Relaxed structures from a DFT study of gaseous AuCl; name: gold monochloride

They can include metastable forms and fragments. An ion may have rearranged or come apart. Learned potentials proposed many of the starting structures.

The neutral form of AuCl (1 Au and 1 Cl atoms, singlet), relaxed in ωB97X-D3(BJ):
2
pbc="F F F"
Au -0.199 -0.454 -1.001
Cl 0.199 0.454 1.001

The cation of AuCl (1 Au and 1 Cl atoms, charge +1, doublet), relaxed in ωB97X-D3(BJ):
2
pbc="F F F"
Au -0.201 -0.479 -0.993
Cl 0.201 0.479 0.993

The anion of AuCl (1 Au and 1 Cl atoms, charge -1, doublet), relaxed in ωB97X-D3(BJ):
2
pbc="F F F"
Au -0.192 -0.51 -1.079
Cl 0.192 0.51 1.079
